Relaxed point defects in Pd10FeCo (P3m1)

Each is one defect in a periodic cell, named by the atoms that it adds and removes. Nearby atoms may have rearranged, and its site needn't be the most stable one. Unless it was free, the lattice is the bulk crystal's, which may come from another functional.

One interstitial H atom (Co3Fe3HPd30, net moment 26.4 μB), relaxed in r2SCAN with the lattice free:
37
Lattice="5.4959 0 -13.4225 -2.7479 -4.7596 -13.4225 0 0 -20.1337" pbc="T T T"
Pd 1.365 -3.963 -38.003
Pd 2.753 -3.163 -35.816
Pd 0.004 -4.748 -33.536
Pd 1.383 -2.384 -33.548
Pd 4.12 -2.379 -33.548
Pd -1.359 -3.966 -31.292
Pd 1.37 -3.965 -31.289
Fe 2.75 -1.592 -31.276
Co 0.016 -3.187 -29.103
Pd 2.752 -3.16 -29.107
Pd 4.108 -0.806 -29.107
Pd 2.736 -4.755 -26.845
Pd -1.358 -2.395 -26.825
Pd 1.38 -2.382 -26.838
Pd 2.751 -0.01 -26.838
Pd -1.363 -3.969 -24.578
Pd 1.36 -3.965 -24.583
Pd 0 -1.605 -24.581
Fe 2.75 -1.592 -24.591
Co -0.012 -3.186 -22.392
Pd 2.747 -3.179 -22.407
Pd 1.377 -0.795 -22.407
Pd 4.127 -0.8 -22.407
H 2.75 -1.592 -21.218
Pd -2.731 -4.757 -20.134
Pd 1.361 -2.391 -20.113
Pd -1.358 -3.96 -17.872
Pd 0 -1.6 -17.866
Fe 2.75 -1.592 -17.827
Co 0.003 -3.162 -15.68
Pd 1.388 -0.808 -15.682
Pd 4.109 -0.804 -15.682
Pd -1.376 -2.383 -13.415
Pd 0.001 -0.022 -13.423
Pd 2.747 -0.011 -13.414
Pd 0.005 -1.609 -11.16
Pd 1.391 -0.808 -8.973
